Relaxed crystal structures

MnV2TeO7 (P-1), relaxed in r2SCAN:
{"group": "P-1", "cell": {"a": 6.682, "b": 6.88, "c": 7.779, "alpha": 94.33, "beta": 113.35, "gamma": 114.83}, "sites": [["Mn", "2i", 0.0552, 0.4324, 0.3226], ["V", "2i", 0.0107, 0.0663, 0.8263], ["V", "2i", 0.4736, 0.6122, 0.8295], ["Te", "2i", 0.4422, 0.8096, 0.215], ["O", "2i", 0.0477, 0.1346, 0.3471], ["O", "2i", 0.1502, 0.7564, 0.2488], ["O", "2i", 0.2351, 0.0903, 0.0867], ["O", "2i", 0.248, 0.5929, 0.6144], ["O", "2i", 0.2849, 0.7228, 0.9404], ["O", "2i", 0.3242, 0.3171, 0.8663], ["O", "2i", 0.3517, 0.5148, 0.2485]]}
